Relaxed structures: amorphous Ge20As8S72

A learned potential made each cell by melting and quenching, and DFT then relaxed it at 0 K.

A cell of the glass, with its volume free (8 As, 20 Ge and 72 S atoms), relaxed in r2SCAN+rVV10:
100
Lattice="14.0785 0 0 0 14.0785 0 0 0 14.0785" pbc="T T T"
S 0.346 6.023 0.108
Ge 6.361 4.649 0.198
S 0.879 2.62 0.351
Ge 6.53 12.243 0.432
S 0.215 0.688 0.512
S 6.953 6.796 0.53
S 11.083 9.457 0.814
S 0.637 9.676 0.82
S 4.405 4.17 1.218
S 3.547 0.454 1.314
S 8.102 3.787 1.379
S 4.816 11.2 1.416
S 13.117 6.178 1.599
Ge 9.253 10.465 1.611
Ge 12.854 10.2 1.948
Ge 11.192 13.247 2.056
S 6.861 13.691 2.079
S 0.796 3.448 2.256
Ge 7.898 5.821 2.308
S 13.194 12.348 2.436
S 13.041 4.21 2.505
S 2.626 7.337 2.635
As 4.731 13.116 2.652
S 11.054 1.28 2.774
S 7.741 9.294 2.75
Ge 1.276 9.089 2.883
S 9.639 12.07 3.078
S 9.804 6.443 3.298
Ge 4.995 4.202 3.37
S 13.283 8.914 3.752
S 6.37 5.825 3.972
S 2.319 10.717 4.034
S 5.819 2.208 4.057
Ge 8.934 8.232 4.326
As 7.949 2.743 4.372
S 3.213 4.435 4.71
Ge 2.747 6.632 4.749
Ge 10.7 0.983 4.961
S 8.51 0.901 5.462
S 10.314 9.55 5.499
As 0.652 11.192 5.516
S 11.689 13.202 5.627
S 13.548 2.236 5.707
S 0.791 6.948 5.801
S 7.497 11.805 5.827
S 7.44 7.937 5.944
S 1.314 13.345 5.921
S 11.578 2.769 5.979
S 4.008 7.818 6.156
Ge 13.448 0.153 6.574
Ge 8.346 9.877 6.607
S 4.581 0.877 6.946
S 4.616 12.884 7.138
Ge 2.04 8.222 7.168
S 1.615 10.394 7.441
S 6.527 12.4 7.582
S 9.559 14.039 8.193
S 10.79 7.299 8.418
S 11.905 10.882 8.672
S 13.018 0.03 8.766
S 8.32 10.007 8.799
S 11.069 0.958 8.884
S 4.88 1.568 8.852
S 7.383 3.828 8.911
S 6.925 1.817 9.007
S 0.946 5.686 9.072
Ge 10.408 9.334 9.231
S 1.756 7.542 9.303
S 2.179 13.533 9.52
S 11.417 4.165 9.673
S 1.198 2.735 9.778
As 2.692 4.442 9.851
S 3.882 10.328 10.16
Ge 10.868 6.209 10.363
As 11.324 11.781 10.687
Ge 2.254 11.747 10.837
S 0.448 10.414 10.988
Ge 7.943 4.177 11.071
As 1.554 0.948 11.166
S 8.826 6.208 11.37
S 10.461 9.743 11.4
Ge 11.073 3.126 11.624
S 12.433 7.166 11.642
S 12.413 1.361 11.757
S 9.008 2.384 11.857
S 13.278 11.762 11.9
S 3.536 1.641 12.01
S 4.502 9.603 11.997
S 2.566 5.065 12.103
S 6.009 3.948 12.209
As 13.352 5.19 12.309
S 4.059 6.412 12.391
S 5.949 13.311 12.642
S 3.188 8.291 12.78
S 2.366 12.338 12.989
S 11.471 4.475 13.349
Ge 3.902 13.924 13.274
S 8.247 11.039 13.785
S 10.972 13.45 13.94
As 12.169 1.328 14.008

A cell of the glass, with its volume free (8 As, 20 Ge and 72 S atoms), relaxed in r2SCAN+rVV10:
100
Lattice="13.9427 0 0 0 13.9427 0 0 0 13.9427" pbc="T T T"
S 11.305 7.078 0.182
S 3.588 11.489 0.248
S 1.003 0.432 0.263
S 5.167 2.935 0.278
As 5.239 9.938 0.37
S 1.03 2.363 0.933
S 2.849 5.58 0.932
S 12.685 11.669 0.874
Ge 13.33 6.596 0.962
S 6.269 13.124 1.144
Ge 4.743 6.677 1.232
S 10.886 3.595 1.344
As 6.828 3.978 1.369
S 8.251 8.067 1.495
S 6.865 11.231 1.503
As 4.113 1.492 1.681
S 10.929 11.24 1.858
Ge 0.002 13.235 1.94
S 0.522 8.216 2.038
S 9.86 12.986 2.038
Ge 10.113 6.997 2.06
S 4.35 8.736 2.066
S 2.28 2.528 2.566
S 9.832 4.743 2.613
S 13.494 5.067 2.609
S 5.794 5.457 2.78
S 7.137 2.33 2.924
S 1.842 12.377 2.918
S 12.881 0.86 3.104
S 11.398 8.18 3.462
S 5.268 1.967 3.608
As 7.241 8.303 3.575
Ge 0.683 6.682 3.685
S 2.834 6.248 4.057
S 9.719 13.271 4.073
S 8.407 10.11 4.367
Ge 11.863 13.548 4.633
S 8.466 6.833 4.824
S 12.779 11.505 4.778
S 4.933 11.905 4.867
Ge 0.981 12.093 4.924
Ge 9.873 8.572 5.016
S 6.509 13.115 5.406
S 0.185 3.536 5.74
S 13.794 7.284 5.688
S 5.276 8.63 5.833
S 1.325 0.145 5.875
S 1.963 10.313 5.857
S 10.89 5.14 6.237
S 3.681 3.872 6.279
As 2.989 6.058 6.296
S 5.188 6.682 6.326
S 11.723 0.551 6.641
Ge 13.076 5.346 6.563
Ge 3.783 11.288 6.706
S 10.852 9.126 6.922
S 7.701 12.332 6.904
S 7.431 1.735 7.002
Ge 13.725 0.023 7.477
S 5.144 9.759 7.592
S 7.777 5.238 7.719
Ge 0.786 3.28 7.883
S 3.032 3.23 8.101
As 9.183 8.292 8.249
Ge 9.941 5.165 8.272
S 3.421 12.773 8.324
As 6.828 13.894 8.327
S 13.628 11.922 8.368
Ge 7.807 3.202 8.6
S 13.717 5.131 8.697
S 0.098 1.521 9.096
Ge 1.72 11.689 9.304
S 9.922 3.238 9.378
S 1.938 9.46 9.373
S 10.478 6.923 9.531
S 10.18 13.53 9.649
S 8.846 9.962 9.69
S 5.033 7.533 9.899
S 8.263 0.205 10.097
S 6.15 2.991 10.106
Ge 3.649 9.074 10.798
S 5.129 10.765 10.969
S 11.974 10.822 11.335
S 1.512 12.65 11.337
S 6.744 4.446 11.413
S 3.1 4.989 11.38
Ge 5.098 5.966 11.498
S 3.13 13.896 11.456
As 10.037 9.626 11.612
Ge 10.64 12.591 11.648
S 10.94 2.076 12.405
Ge 4.518 12.409 12.401
S 8.943 11.402 12.499
S 2.702 8.537 12.765
S 0.045 5.961 12.852
Ge 2.216 6.34 12.9
S 11.566 0.188 13.035
S 6.412 13.478 13.064
S 6.027 6.858 13.343
S 9.59 2.825 13.69

A cell of the glass, with its volume free (8 As, 20 Ge and 72 S atoms), relaxed in r2SCAN+rVV10:
100
Lattice="14.0192 0 0 0 14.0192 0 0 0 14.0192" pbc="T T T"
S 8.35 9.817 0.015
As 1.13 3.852 0.13
S 3.251 4.747 0.08
S 5.971 7.08 0.235
Ge 4.595 8.816 0.624
S 3.281 1.556 0.704
S 2.441 8.262 0.767
S 7.324 0.404 1.115
S 5.996 12.889 1.071
S 12.05 9.604 1.377
Ge 1.797 0.169 1.649
S 9.099 13.674 1.865
S 7.522 4.03 2.085
S 13.469 10.846 2.109
As 9.618 4.918 2.222
S 13.078 5.121 2.407
S 12.503 12.682 2.35
S 4.989 9.87 2.587
S 2.742 12.452 2.675
S 10.674 9.296 2.898
S 0.902 5.722 2.981
Ge 4.818 13.271 2.977
S 0.464 1.256 3.055
S 10.747 3.146 3.177
S 2.034 4.051 3.357
S 4.982 1.388 3.583
S 5.351 6.448 3.636
S 8.725 13.006 3.767
Ge 7.171 5.202 3.953
S 12.079 4.329 4.13
S 9.124 6.163 4.135
Ge 5.864 8.549 4.161
As 13.681 13.457 4.152
S 11.704 8.385 4.387
S 7.922 9.299 4.671
S 8.331 0.58 4.948
S 5.558 12.42 4.902
S 11.995 0.644 5.104
As 6.036 0.548 5.443
S 6.895 3.58 5.481
As 12.538 10.189 5.531
Ge 1.64 3.893 5.586
S 0.229 5.539 6.006
S 3.684 4.417 6.228
S 4.996 8.925 6.187
S 0.235 8.951 6.352
S 1.276 1.888 6.54
Ge 7.135 9.21 6.76
Ge 13.129 1.474 6.857
S 2.474 12.489 7.433
S 11.845 3.15 7.616
Ge 6.673 4.192 7.62
S 11.448 10.133 7.568
Ge 13.124 4.974 7.826
S 11.593 6.595 7.803
S 8.386 7.667 7.835
S 2.558 7.186 8.038
Ge 12.83 8.457 8.014
S 5.613 6.035 8.221
S 2.674 10.6 8.217
As 3.532 5.135 8.363
S 7.276 10.757 8.369
S 13.09 13.883 8.396
S 5.735 2.368 8.535
S 8.942 0.309 8.623
S 8.645 4.072 8.671
Ge 1.196 13.484 8.997
Ge 7.802 2.111 9.326
S 2.398 1.295 9.607
Ge 8.145 9.057 9.571
S 0.312 4.83 9.703
Ge 1.25 6.881 9.81
S 3.848 10.79 9.879
S 13.791 8.534 10.038
S 10.042 9.51 10.648
S 0.643 12.23 10.745
Ge 8.889 13.831 10.8
S 6.68 8.163 11.016
S 3.471 0.444 11.125
S 10.995 4.79 11.198
S 2.913 7.078 11.288
S 11.021 13.317 11.295
S 11.536 2.836 11.365
As 2.166 10.64 11.421
S 7.785 1.638 11.496
S 7.595 12.155 11.492
S 1.053 2.825 12.121
As 9.001 4.722 12.315
Ge 9.219 10.838 12.263
Ge 2.139 1.031 12.839
Ge 7.63 7.955 13.025
S 4.911 10.354 13.019
S 10.854 12.17 12.996
S 3.313 11.627 13.166
S 9.473 6.724 13.26
S 11.71 2.789 13.41
S 0.141 5.803 13.356
Ge 2.22 6.554 13.35
S 0.744 13.564 13.792
S 9.727 3.118 13.877

A cell of the glass, with its volume free (8 As, 20 Ge and 72 S atoms), relaxed in r2SCAN+rVV10:
100
Lattice="14.1882 0 0 0 14.1882 0 0 0 14.1882" pbc="T T T"
S 3.428 4.5 0.014
S 9.158 2.399 0.091
S 7.902 5.823 0.327
S 7.084 9.795 0.304
S 6.036 2.349 0.618
S 11.416 13.748 0.569
S 5.385 12.844 0.916
Ge 9.01 4.232 1.385
S 11.199 4.815 1.434
S 1.897 12.226 1.366
S 12.118 10.3 1.511
Ge 10.019 1.009 1.59
As 3.989 2.934 1.555
Ge 6.373 0.47 1.779
S 8.362 9.745 1.897
S 2.083 10.235 1.882
S 12.802 13.475 2.038
S 8.395 13.822 2.217
S 11.538 8.57 2.427
S 4.539 7.89 2.495
S 14.07 3.411 2.87
S 4.793 4.567 2.897
Ge 11.859 3.668 3.21
As 11.776 11.809 3.208
S 10.893 1.686 3.54
S 8.323 3.968 3.516
S 6.246 7.506 3.534
S 13.166 8.086 3.562
S 2.86 7.503 3.683
As 6.908 9.697 3.673
S 5.555 1.053 3.782
Ge 6.246 3.215 3.868
S 0.982 0.23 4.335
As 13.837 11.164 4.482
S 11.267 5.256 4.702
Ge 0.523 2.389 4.753
S 2.617 8.941 5.037
S 8.606 9.294 5.088
S 12.947 9.212 5.264
S 2.561 3.056 5.35
S 7.783 12.757 5.372
S 0.315 5.892 5.641
S 5.705 12.692 5.719
S 5.818 3.45 6.058
S 13.081 2.524 6.267
S 13.277 12.228 6.415
Ge 0.881 13.54 6.406
Ge 2.156 4.954 6.486
S 9.51 2.396 6.65
Ge 10.363 4.465 6.564
S 4.001 6.283 6.567
As 8.089 10.897 6.645
S 5.805 10.828 6.696
S 8.501 5.606 7.013
S 3.188 8.05 6.974
S 2.782 12.462 7
Ge 7.685 3.55 7.235
Ge 13.609 4.533 7.183
S 0.853 0.778 8.11
S 4.26 1.579 8.225
S 11.745 5.064 8.226
S 1.221 4.438 8.48
Ge 2.855 14.078 8.563
S 6.961 13.532 8.83
S 10.414 12.463 8.887
S 7.151 3.192 9.37
Ge 6.047 1.243 9.519
S 11.612 1.741 9.888
S 9.424 7.274 10.02
S 9.312 11.153 10.033
S 1.813 8.562 10.49
Ge 10.921 13.927 10.519
S 3.017 13.271 10.616
Ge 7.808 12.675 10.719
S 13.163 6.507 10.753
S 2.711 2.896 10.922
As 13.512 1.247 11.102
Ge 11.094 6.878 11.478
S 8.05 7.23 11.524
S 12.821 13.318 11.524
S 3.087 7.392 11.57
Ge 3.567 0.982 11.676
S 5.783 1.22 11.741
Ge 14.136 8.247 11.775
S 12.475 9.782 11.832
S 9.094 14.148 11.825
S 6.25 11.667 11.934
S 10.498 4.885 12.276
As 8.256 5.063 12.364
S 1.59 11.119 12.685
S 11.221 8.584 12.942
S 3.986 8.581 12.999
Ge 2.093 3.113 13.067
S 13.144 1.986 13.248
S 14.142 3.773 13.239
S 2.561 0.985 13.677
S 0.537 7.743 13.881
Ge 2.092 9.344 13.987
As 7.219 12.002 13.976
S 0.481 12.15 14.099

A cell of the glass, with its volume free (8 As, 20 Ge and 72 S atoms), relaxed in r2SCAN+rVV10:
100
Lattice="14.2413 0 0 0 14.2413 0 0 0 14.2413" pbc="T T T"
S 4.302 11.22 0.304
As 0.778 8.278 0.409
S 8.616 3.966 0.519
Ge 6.52 11.385 0.516
As 10.58 5.166 0.582
S 9.398 7.114 0.585
As 0.676 1.367 0.962
S 13.392 6.808 1.036
S 9.31 2.167 1.186
S 7.024 13.364 1.426
S 12.791 1.035 1.704
S 9.409 10.595 1.746
Ge 9.168 12.861 1.744
S 7.474 9.913 1.902
S 0.538 9.992 1.896
S 1.495 13.35 2.107
S 5.513 2.278 2.659
S 3.885 1.044 2.77
Ge 14.08 6.458 3.091
S 1.983 7.063 3.322
S 9.838 14.158 3.437
S 13.945 4.277 3.519
S 12.766 11.774 3.519
S 3.516 10.473 3.64
S 13.226 1.119 3.708
Ge 1.658 9.247 3.698
Ge 0.115 13.397 3.735
S 6.928 1.488 3.942
S 8.965 4.33 4.08
S 7.122 7.007 4.154
S 9.051 6.333 4.33
S 2.801 1.717 4.392
S 12.589 7.576 4.367
Ge 11.091 12.72 4.563
S 6.299 10.381 5.336
S 9.703 11.103 5.265
As 6.398 2.955 5.556
S 4.686 13.058 5.569
Ge 13.662 4.484 5.718
S 0.884 9.58 5.793
As 4.089 10.873 5.81
S 0.953 13.013 5.811
Ge 2.812 14.229 5.858
S 8.721 3.607 6.081
S 4.213 7.517 6.072
Ge 13.867 7.791 6.185
S 9.895 1.898 6.3
Ge 6.443 7.414 6.279
S 11.584 5.058 6.365
S 0.849 5.961 6.592
S 11.52 13.644 6.576
S 13.716 2.466 6.688
S 3.414 4.084 6.661
S 7.11 9.449 6.96
S 6.032 1.549 7.227
Ge 9.979 12.13 7.231
Ge 11.641 3.044 7.294
As 10.829 8.845 7.359
Ge 4.311 5.896 7.604
S 7.943 12.906 7.701
S 6.553 5.73 7.762
S 2.592 0.849 7.951
Ge 4.116 2.454 8.006
S 12.795 8.019 8.117
S 9.421 7.572 8.62
S 10.926 10.709 8.664
S 3.314 6.641 9.434
S 11.605 3.331 9.495
S 3.176 11.579 9.548
Ge 7.958 13.842 9.737
S 8.371 1.803 9.786
S 11.112 13.766 9.89
S 4.612 3.231 10.01
As 8.578 9.123 10.072
S 0.9 3.896 10.256
S 0.112 10.572 10.338
Ge 10.497 1.651 10.414
S 5.847 13.877 10.435
Ge 2.949 4.699 10.472
S 4.566 10.387 10.498
S 1.614 11.888 10.835
S 6.96 7.785 10.929
S 9.585 12.937 11.009
S 0.259 8.819 11.373
S 7.949 6.07 11.45
S 10.11 8.97 11.728
Ge 5.537 12.043 11.666
S 2.278 1.326 12.544
S 10.956 1.956 12.549
Ge 1.315 3.393 12.453
Ge 9.646 6.981 12.606
S 3.034 4.877 12.67
S 11.25 5.455 12.652
S 7.366 11.244 12.663
S 0.665 0.26 13.225
S 13.494 9.09 13.152
S 4.183 12.839 13.281
As 9.177 0.924 13.493
S 14.026 3.475 13.946
S 10.384 13.382 14.215

A cell of the glass, with its volume free (8 As, 20 Ge and 72 S atoms), relaxed in r2SCAN+rVV10:
100
Lattice="14.1025 0 0 0 14.1025 0 0 0 14.1025" pbc="T T T"
S 1.798 8.235 0.1
S 2.557 10.112 0.107
S 13.353 6.276 0.262
S 8.655 12.889 0.479
S 12.723 10.099 0.624
S 1.837 2.304 0.947
S 8.46 0.669 1.147
Ge 3.79 3.346 1.101
Ge 13.9 8.274 1.172
S 12.365 3.063 1.381
S 4.107 9.895 1.525
S 13.427 13.99 1.667
As 4.692 12.011 2.021
S 5.37 2.125 2.121
Ge 12.643 5.171 2.067
S 1.072 13.404 2.531
S 3.67 5.003 2.602
S 10.748 6.131 2.707
As 12.939 10.708 2.808
As 2.153 1.264 2.962
Ge 12.814 1.621 3.043
S 6.618 11.309 2.984
S 10.703 10.514 3.304
S 13.81 8.642 3.363
Ge 5.056 3.657 3.72
S 0.08 5.54 3.652
S 3.698 12.553 4.093
S 10.915 1.388 4.163
S 0.519 2.187 4.22
S 6.916 4.726 4.242
S 6.922 0.181 4.846
Ge 5.785 12.351 4.793
As 11.123 6.57 4.902
S 4.396 7.789 5.056
S 13.247 13.271 5.25
S 12.973 5.237 5.266
S 4.117 2.712 5.509
S 3.168 9.339 5.45
Ge 10.58 10.829 5.511
S 10.093 4.833 5.944
S 3.783 6.063 6.037
S 8.785 9.576 6.001
As 11.521 0.308 6.111
S 9.878 12.827 6.203
Ge 5.776 1.423 6.292
S 12.55 10.191 6.339
Ge 6.866 4.658 6.461
As 1.061 13.56 6.519
S 5.864 10.895 6.552
S 8.657 5.854 7.016
S 3.924 10.531 7.001
S 7.34 2.629 7.312
S 5.095 5.614 7.524
S 4.52 0.132 7.574
S 0.799 11.871 8.036
S 0.672 0.995 8.146
S 0.21 7.797 8.065
Ge 12.479 9.024 8.235
Ge 9.066 9.152 8.189
S 11.881 3.072 8.263
S 10.724 7.679 8.372
S 7.19 8.146 8.865
S 1.089 4.425 9.24
Ge 13.964 13.385 9.35
S 11.713 13.515 9.419
S 9.271 10.9 9.547
As 1.461 8.92 9.618
Ge 5.336 0.142 9.659
As 7.003 11.219 9.785
Ge 11.526 1.586 9.905
Ge 13.075 4.049 9.878
S 7.375 13.444 10.011
S 12.727 10.263 10.143
S 2.747 7.131 10.222
S 3.779 12.742 10.271
S 5.626 2.252 10.388
S 8.325 5.024 10.43
S 9.426 1.959 10.549
S 12.238 5.933 10.669
Ge 7.805 7.168 10.809
S 1.701 5.53 10.891
S 13.954 9.024 11.222
S 2.263 1.857 11.44
S 13.017 2.359 11.364
Ge 10.2 5.566 11.54
S 0.32 12.968 11.502
S 5.238 9.256 11.631
Ge 2.367 13.76 11.658
S 9.656 7.708 11.957
S 6.615 10.73 12.004
Ge 4.326 2.142 12.185
S 6.039 7.448 12.178
Ge 9.729 2.238 12.744
S 10.053 13.143 12.955
S 4.47 4.105 13.219
S 4.951 0.26 13.323
S 10.353 4.311 13.371
S 11.168 0.626 13.483
S 7.719 1.81 13.696
S 3.161 13.423 13.713
